Relaxed surfaces of Cu3Ru4O12 (Im-3)

Miller indices refer to the conventional cell with roughly a = 7.4 Å. A slab's termination, or an adsorbate's site, needn't be the most stable one. Unless it was free, the lattice is the bulk crystal's, which may come from another functional.

A (110) slab with N added as an adsorbate (6 Cu, 1 N, 24 O and 8 Ru atoms, net moment 1.2 μB), relaxed in RPBE with the first 25 atoms held:
39
Lattice="6.4378 0 0 -2.1459 6.0696 0 0 0 24.2298" pbc="T T F"
O 1.765 0.371 5.906
O 4.53 4.281 5.906
O 4.305 1.508 6.286
Cu -2.056 6.006 6.752
Ru 3.193 0.099 6.963
Ru 5.263 3.027 6.963
O 0.139 4.454 7.607
O 0.1 1.671 7.747
O 2.75 5.418 7.747
O 2.733 0.995 8.582
O 4.264 3.161 8.582
Ru 1.073 1.517 9.529
Cu 4.292 1.517 9.529
O 1.572 3.441 9.484
Cu 0 4.552 9.529
Ru 3.219 4.552 9.529
O -1.572 5.664 9.573
O -0.574 2.035 10.513
O 2.182 5.933 10.513
O 2.11 1.355 11.216
O 3.718 3.629 11.216
O -0.036 4.578 11.454
Ru 3.219 0 12.157
Ru -1.073 3.035 12.157
Cu 2.146 3.035 12.157
O 4.356 1.469 12.823
O 0.586 2.349 13.025
O 2.111 4.734 13.031
O 2.096 0.16 13.811
O 4.974 3.978 13.915
Ru 1.021 1.593 14.693
Cu 4.273 1.234 14.815
Cu 0.159 4.562 14.84
O 5.975 0.417 15.04
O 2.814 2.495 14.959
Ru 3.427 4.404 15.232
O 1.731 5.261 15.605
O 0.329 2.896 15.755
N 4.107 4.188 16.685

A (110) slab with N added as an adsorbate (6 Cu, 1 N, 24 O and 8 Ru atoms, net moment 0.4 μB), relaxed in RPBE with the first 27 atoms held:
39
Lattice="6.4378 0 0 -2.1459 6.0696 0 0 0 24.2298" pbc="T T F"
O 0.101 2.816 5.985
O 1.67 5.035 5.985
O 5.891 0.387 6.743
O 2.762 2.599 6.717
Cu 0.022 4.536 6.826
Cu 4.318 1.499 6.889
Ru 1.033 1.596 7.007
Ru 3.131 4.564 7.007
O 2.122 0.136 7.855
O 4.871 4.024 7.855
O 0.597 2.391 8.676
O 2.237 4.709 8.676
O 4.328 1.492 8.87
Ru 3.219 0 9.573
Ru -1.073 3.035 9.573
Cu 2.146 3.035 9.573
O -0.036 4.578 10.276
O 2.11 1.355 10.513
O 3.718 3.629 10.513
O -0.574 2.035 11.216
O 2.182 5.933 11.216
Ru 1.073 1.517 12.201
Cu 4.292 1.517 12.201
O 1.572 3.441 12.245
Cu 0 4.552 12.201
Ru 3.219 4.552 12.201
O -1.572 5.664 12.157
O 2.74 0.947 13.131
O 4.265 3.15 13.225
O 0.218 1.615 13.973
O 2.772 5.373 14.035
O 0.069 4.513 14.093
Ru 3.165 0.119 14.772
Ru -1.033 2.967 14.824
Cu -2.045 5.851 14.932
O 4.173 1.533 15.474
O 1.708 0.177 15.868
N -0.283 3.087 16.426
O 0.117 3.329 17.496

A (100) slab (9 Cu, 36 O and 12 Ru atoms, net moment 17.9 μB), relaxed in r2SCAN with the first 31 atoms held:
57
Lattice="7.3406 0 0 0 7.3406 0 0 0 24.1218" pbc="T T F"
O 2.122 0.003 5.919
O 5.254 0.004 5.93
O 3.67 2.245 6.078
O 3.667 5.107 6.072
Ru 5.422 5.566 6.546
Ru 1.926 1.782 6.565
Ru 5.438 1.785 6.555
Ru 1.916 5.541 6.571
O 5.95 3.674 6.846
O 1.388 3.665 6.861
O 0.013 1.361 6.956
O 0.003 5.979 6.953
Cu 7.335 3.671 8.225
O 2.383 1.341 8.343
O 4.969 1.341 8.339
O 2.376 6.002 8.341
O 4.956 5.99 8.343
Cu 0.003 7.338 8.293
Cu 3.675 7.34 8.378
O 1.354 3.67 9.63
O 5.987 3.67 9.63
O 0 1.309 9.675
O 0 6.032 9.675
Ru 1.835 1.835 10.156
Ru 5.505 1.835 10.156
Ru 1.835 5.505 10.156
Ru 5.505 5.505 10.156
O 3.67 2.361 10.638
O 3.67 4.979 10.638
O 2.317 0 10.683
O 5.024 0 10.683
Cu 3.672 0 11.986
O 1.289 2.337 11.993
O 6.004 2.328 11.993
Cu 3.706 3.67 11.984
Cu 7.304 3.67 11.961
O 1.29 5.002 11.993
O 6.004 5.012 11.992
O 2.246 0 13.225
O 5.085 0 13.256
O 3.659 2.317 13.307
O 3.659 5.024 13.307
Ru 1.859 1.857 13.809
Ru 1.859 5.484 13.809
Ru 5.443 1.794 13.924
Ru 5.443 5.546 13.925
O 7.298 1.442 14.469
O 1.544 3.67 14.493
O 5.775 3.67 14.542
O 7.298 5.899 14.467
Cu 0.762 0 15.387
Cu 0.001 3.668 15.47
O 2.196 1.27 15.623
O 4.871 1.327 15.589
O 4.871 6.014 15.59
O 2.196 6.071 15.623
Cu 3.6 0 15.666

A (100) slab (9 Cu, 36 O and 12 Ru atoms, net moment 18 μB), relaxed in r2SCAN with the first 26 atoms held:
57
Lattice="7.3406 0 0 0 7.3406 0 0 0 24.1218" pbc="T T F"
Cu 3.608 0.001 5.952
O 2.202 1.271 5.99
O 4.878 1.329 6.037
O 4.878 6.013 6.036
O 2.201 6.071 5.989
Cu 0.765 0 6.225
Cu 0.007 3.667 6.151
O 7.305 1.441 7.149
O 1.55 3.671 7.13
O 5.784 3.671 7.086
O 7.305 5.9 7.15
Ru 5.452 1.795 7.703
Ru 5.452 5.546 7.702
Ru 1.868 1.852 7.803
Ru 1.867 5.489 7.803
O 3.665 2.316 8.312
O 3.665 5.025 8.312
O 2.253 0.001 8.387
O 5.09 0 8.367
Cu 3.67 0 9.63
O 1.309 2.317 9.63
O 6.032 2.317 9.63
Cu 0 3.67 9.63
Cu 3.67 3.67 9.63
O 1.309 5.024 9.63
O 6.032 5.024 9.63
O 2.325 0 10.964
O 5.024 0.001 10.957
O 3.672 2.366 10.991
O 3.669 4.974 10.99
Ru 5.535 1.854 11.44
Ru 5.534 5.486 11.444
Ru 1.823 1.852 11.46
Ru 1.822 5.489 11.458
O 0.006 1.31 11.959
O 0.007 6.026 11.962
O 1.358 3.67 12.073
O 5.984 3.669 12.07
Cu 3.684 -0.001 13.212
O 2.385 1.344 13.277
O 4.983 1.346 13.271
O 2.378 6 13.278
O 4.968 5.984 13.268
Cu 0.005 7.338 13.339
Cu 7.338 3.672 13.447
O 0.017 1.362 14.673
O 0.007 5.98 14.678
O 1.387 3.665 14.801
O 5.953 3.675 14.807
Ru 1.922 5.546 15.049
Ru 1.93 1.781 15.055
Ru 5.438 1.785 15.059
Ru 5.423 5.57 15.07
O 3.674 2.246 15.534
O 3.672 5.108 15.542
O 2.131 0.004 15.703
O 5.253 0.005 15.684

A (100) slab with H added as an adsorbate (9 Cu, 1 H, 36 O and 12 Ru atoms, net moment 18.6 μB), relaxed in r2SCAN with the first 31 atoms held:
58
Lattice="7.3406 0 0 0 7.3406 0 0 0 24.1218" pbc="T T F"
O 2.122 0.003 5.919
O 5.254 0.004 5.93
O 3.67 2.245 6.078
O 3.667 5.107 6.072
Ru 5.422 5.566 6.546
Ru 1.926 1.782 6.565
Ru 5.438 1.785 6.555
Ru 1.916 5.541 6.571
O 5.95 3.674 6.846
O 1.388 3.665 6.861
O 0.013 1.361 6.956
O 0.003 5.979 6.953
Cu 7.335 3.671 8.225
O 2.383 1.341 8.343
O 4.969 1.341 8.339
O 2.376 6.002 8.341
O 4.956 5.99 8.343
Cu 0.003 7.338 8.293
Cu 3.675 7.34 8.378
O 1.354 3.67 9.63
O 5.987 3.67 9.63
O 0 1.309 9.675
O 0 6.032 9.675
Ru 1.835 1.835 10.156
Ru 5.505 1.835 10.156
Ru 1.835 5.505 10.156
Ru 5.505 5.505 10.156
O 3.67 2.361 10.638
O 3.67 4.979 10.638
O 2.317 0 10.683
O 5.024 0 10.683
Cu 3.672 0 11.988
O 1.304 2.341 11.994
O 6.026 2.319 12.012
Cu 3.687 3.671 11.986
Cu 7.317 3.682 11.971
O 1.292 5.015 11.99
O 6 5.016 12.001
O 2.252 7.339 13.226
O 5.06 0.014 13.275
O 3.673 2.341 13.33
O 3.653 5.02 13.31
Ru 5.5 1.827 13.826
Ru 1.854 1.851 13.812
Ru 1.854 5.486 13.809
Ru 5.432 5.543 13.928
O 7.3 1.421 14.409
O 1.533 3.659 14.465
O 5.778 3.651 14.526
O 7.291 5.891 14.489
Cu 0.749 0.001 15.392
Cu 0.008 3.855 15.498
O 4.869 6.001 15.605
O 2.192 6.051 15.629
O 2.189 1.264 15.653
O 4.858 1.372 15.698
Cu 3.57 7.313 15.685
H 4.372 2.158 15.989

A (100) slab with H added as an adsorbate (9 Cu, 1 H, 36 O and 12 Ru atoms, net moment 18.1 μB), relaxed in r2SCAN with the first 26 atoms held:
58
Lattice="7.3406 0 0 0 7.3406 0 0 0 24.1218" pbc="T T F"
Cu 3.608 0.001 5.952
O 2.202 1.271 5.99
O 4.878 1.329 6.037
O 4.878 6.013 6.036
O 2.201 6.071 5.989
Cu 0.765 0 6.225
Cu 0.007 3.667 6.151
O 7.305 1.441 7.149
O 1.55 3.671 7.13
O 5.784 3.671 7.086
O 7.305 5.9 7.15
Ru 5.452 1.795 7.703
Ru 5.452 5.546 7.702
Ru 1.868 1.852 7.803
Ru 1.867 5.489 7.803
O 3.665 2.316 8.312
O 3.665 5.025 8.312
O 2.253 0.001 8.387
O 5.09 0 8.367
Cu 3.67 0 9.63
O 1.309 2.317 9.63
O 6.032 2.317 9.63
Cu 0 3.67 9.63
Cu 3.67 3.67 9.63
O 1.309 5.024 9.63
O 6.032 5.024 9.63
O 2.328 0 10.971
O 5.027 0.002 10.957
O 3.674 2.363 10.991
O 3.667 4.977 10.991
Ru 5.536 1.848 11.437
Ru 5.532 5.489 11.445
Ru 1.823 1.851 11.458
Ru 1.822 5.489 11.458
O 0.011 1.311 11.972
O 0.007 6.014 11.986
O 1.356 3.669 12.062
O 5.967 3.663 12.056
Cu 3.693 7.339 13.221
O 5.009 1.332 13.285
O 2.397 1.354 13.288
O 2.364 6.019 13.285
O 4.966 5.968 13.273
Cu 7.315 3.673 13.401
Cu 0.027 7.33 13.361
O 0.051 1.319 14.728
O 1.363 3.67 14.738
O 0.032 6.004 14.744
O 5.973 3.668 14.789
Ru 1.937 1.875 15.033
Ru 1.935 5.479 15.043
Ru 5.468 1.795 15.057
Ru 5.454 5.562 15.075
O 3.684 2.294 15.576
O 3.672 5.078 15.552
O 5.161 0.018 15.728
O 2.311 0.02 15.804
H 3.259 0.024 16.053

A (100) slab with S added as an adsorbate (9 Cu, 36 O, 12 Ru and 1 S atoms, net moment 19.2 μB), relaxed in r2SCAN with the first 31 atoms held:
58
Lattice="7.3406 0 0 0 7.3406 0 0 0 24.1218" pbc="T T F"
O 2.122 0.003 5.919
O 5.254 0.004 5.93
O 3.67 2.245 6.078
O 3.667 5.107 6.072
Ru 5.422 5.566 6.546
Ru 1.926 1.782 6.565
Ru 5.438 1.785 6.555
Ru 1.916 5.541 6.571
O 5.95 3.674 6.846
O 1.388 3.665 6.861
O 0.013 1.361 6.956
O 0.003 5.979 6.953
Cu 7.335 3.671 8.225
O 2.383 1.341 8.343
O 4.969 1.341 8.339
O 2.376 6.002 8.341
O 4.956 5.99 8.343
Cu 0.003 7.338 8.293
Cu 3.675 7.34 8.378
O 1.354 3.67 9.63
O 5.987 3.67 9.63
O 0 1.309 9.675
O 0 6.032 9.675
Ru 1.835 1.835 10.156
Ru 5.505 1.835 10.156
Ru 1.835 5.505 10.156
Ru 5.505 5.505 10.156
O 3.67 2.361 10.638
O 3.67 4.979 10.638
O 2.317 0 10.683
O 5.024 0 10.683
O 1.348 2.37 11.969
O 6.02 2.356 11.958
Cu -0.001 3.698 11.968
Cu 3.669 3.678 12.019
O 1.297 5.033 11.998
O 6.011 5.019 11.989
Cu 3.673 7.311 11.995
O 2.262 7.329 13.231
O 5.037 7.334 13.289
O 3.687 2.353 13.378
O 3.641 5.005 13.366
Ru 1.858 1.811 13.818
Ru 5.536 1.825 13.755
Ru 1.808 5.494 13.87
Ru 5.496 5.503 13.957
O 0.008 1.322 14.09
O 5.937 3.625 14.447
O 7.305 5.979 14.433
O 1.419 3.66 14.471
O 2.254 1.287 15.61
O 4.917 5.94 15.62
O 2.187 6.114 15.623
O 5.137 1.295 15.688
Cu 0.046 3.124 15.665
Cu 3.656 7.304 15.683
Cu 0.671 0.008 15.856
S 6.43 1.365 16.722

A (100) slab with S added as an adsorbate (9 Cu, 36 O, 12 Ru and 1 S atoms, net moment 12.9 μB), relaxed in r2SCAN with the first 31 atoms held:
58
Lattice="7.3406 0 0 0 7.3406 0 0 0 24.1218" pbc="T T F"
O 2.122 0.003 5.919
O 5.254 0.004 5.93
O 3.67 2.245 6.078
O 3.667 5.107 6.072
Ru 5.422 5.566 6.546
Ru 1.926 1.782 6.565
Ru 5.438 1.785 6.555
Ru 1.916 5.541 6.571
O 5.95 3.674 6.846
O 1.388 3.665 6.861
O 0.013 1.361 6.956
O 0.003 5.979 6.953
Cu 7.335 3.671 8.225
O 2.383 1.341 8.343
O 4.969 1.341 8.339
O 2.376 6.002 8.341
O 4.956 5.99 8.343
Cu 0.003 7.338 8.293
Cu 3.675 7.34 8.378
O 1.354 3.67 9.63
O 5.987 3.67 9.63
O 0 1.309 9.675
O 0 6.032 9.675
Ru 1.835 1.835 10.156
Ru 5.505 1.835 10.156
Ru 1.835 5.505 10.156
Ru 5.505 5.505 10.156
O 3.67 2.361 10.638
O 3.67 4.979 10.638
O 2.317 0 10.683
O 5.024 0 10.683
O 1.309 5.01 11.942
Cu 3.657 0.018 12.013
O 1.293 2.322 11.987
O 6.047 2.276 12.019
Cu 3.689 3.669 11.995
Cu 7.314 3.665 11.96
O 5.966 4.981 11.973
O 2.28 0.035 13.33
O 4.991 0.036 13.344
O 3.684 2.368 13.35
O 3.663 4.98 13.372
Ru 1.789 5.473 13.748
Ru 1.828 1.872 13.795
Ru 5.508 1.86 13.83
Ru 5.46 5.52 13.853
O 7.281 6.096 14.058
O 1.497 3.674 14.402
O 7.315 1.442 14.506
O 5.94 3.678 14.453
Cu 0.544 7.295 15.405
Cu 0.072 4.243 15.52
O 5.149 5.829 15.687
O 2.308 1.445 15.828
O 4.845 1.488 15.805
O 1.597 5.811 15.915
Cu 3.411 6.072 15.996
S 3.611 0.931 16.463

A (100) slab (9 Cu, 36 O and 12 Ru atoms, net moment 19.4 μB), relaxed in r2SCAN with the first 31 atoms held:
57
Lattice="7.3406 0 0 0 7.3406 0 0 0 24.1218" pbc="T T F"
O 2.122 0.003 5.919
O 5.254 0.004 5.93
O 3.67 2.245 6.078
O 3.667 5.107 6.072
Ru 5.422 5.566 6.546
Ru 1.926 1.782 6.565
Ru 5.438 1.785 6.555
Ru 1.916 5.541 6.571
O 5.95 3.674 6.846
O 1.388 3.665 6.861
O 0.013 1.361 6.956
O 0.003 5.979 6.953
Cu 7.335 3.671 8.225
O 2.383 1.341 8.343
O 4.969 1.341 8.339
O 2.376 6.002 8.341
O 4.956 5.99 8.343
Cu 0.003 7.338 8.293
Cu 3.675 7.34 8.378
O 1.354 3.67 9.63
O 5.987 3.67 9.63
O 0 1.309 9.675
O 0 6.032 9.675
Ru 1.835 1.835 10.156
Ru 5.505 1.835 10.156
Ru 1.835 5.505 10.156
Ru 5.505 5.505 10.156
O 3.67 2.361 10.638
O 3.67 4.979 10.638
O 2.317 0 10.683
O 5.024 0 10.683
O 1.288 2.333 11.989
O 6.003 2.327 11.985
Cu 3.702 3.671 11.991
Cu 7.303 3.669 11.966
O 1.288 5.005 11.988
O 6.002 5.01 11.983
Cu 3.675 7.338 11.99
O 2.257 0 13.223
O 5.087 -0.001 13.251
O 3.656 2.325 13.317
O 3.656 5.019 13.317
Ru 1.857 1.85 13.813
Ru 1.852 5.485 13.813
Ru 5.444 1.793 13.924
Ru 5.452 5.541 13.928
O 7.305 5.914 14.435
O 7.301 1.436 14.469
O 1.515 3.67 14.455
O 5.801 3.672 14.506
Cu 0.757 7.336 15.398
Cu 0.001 3.585 15.517
O 2.202 1.271 15.621
O 4.875 1.328 15.588
O 4.88 6.01 15.589
O 2.198 6.064 15.62
Cu 3.605 7.337 15.661

A (100) slab with H added as an adsorbate (9 Cu, 1 H, 36 O and 12 Ru atoms, net moment 18.5 μB), relaxed in r2SCAN with the first 31 atoms held:
58
Lattice="7.3406 0 0 0 7.3406 0 0 0 24.1218" pbc="T T F"
O 2.122 0.003 5.919
O 5.254 0.004 5.93
O 3.67 2.245 6.078
O 3.667 5.107 6.072
Ru 5.422 5.566 6.546
Ru 1.926 1.782 6.565
Ru 5.438 1.785 6.555
Ru 1.916 5.541 6.571
O 5.95 3.674 6.846
O 1.388 3.665 6.861
O 0.013 1.361 6.956
O 0.003 5.979 6.953
Cu 7.335 3.671 8.225
O 2.383 1.341 8.343
O 4.969 1.341 8.339
O 2.376 6.002 8.341
O 4.956 5.99 8.343
Cu 0.003 7.338 8.293
Cu 3.675 7.34 8.378
O 1.354 3.67 9.63
O 5.987 3.67 9.63
O 0 1.309 9.675
O 0 6.032 9.675
Ru 1.835 1.835 10.156
Ru 5.505 1.835 10.156
Ru 1.835 5.505 10.156
Ru 5.505 5.505 10.156
O 3.67 2.361 10.638
O 3.67 4.979 10.638
O 2.317 0 10.683
O 5.024 0 10.683
Cu 3.668 0.002 11.989
O 1.32 2.324 12.007
O 6.037 2.338 11.991
Cu 0.022 3.678 11.969
Cu 3.654 3.669 11.989
O 1.336 5.016 11.998
O 6.047 5.011 11.986
O 5.09 0 13.223
O 2.269 0.02 13.263
O 3.673 2.346 13.346
O 3.68 5.021 13.309
Ru 1.849 1.834 13.829
Ru 5.482 1.853 13.822
Ru 5.48 5.483 13.805
Ru 1.898 5.545 13.914
O 0.047 1.434 14.48
O 1.539 3.662 14.486
O 5.815 3.663 14.459
O 0.04 5.89 14.477
Cu 6.567 7.33 15.382
Cu 7.337 3.82 15.504
O 5.142 1.254 15.64
O 2.444 6.008 15.606
O 5.137 6.051 15.623
O 2.434 1.324 15.706
Cu 3.754 7.306 15.68
H 1.655 0.906 16.102
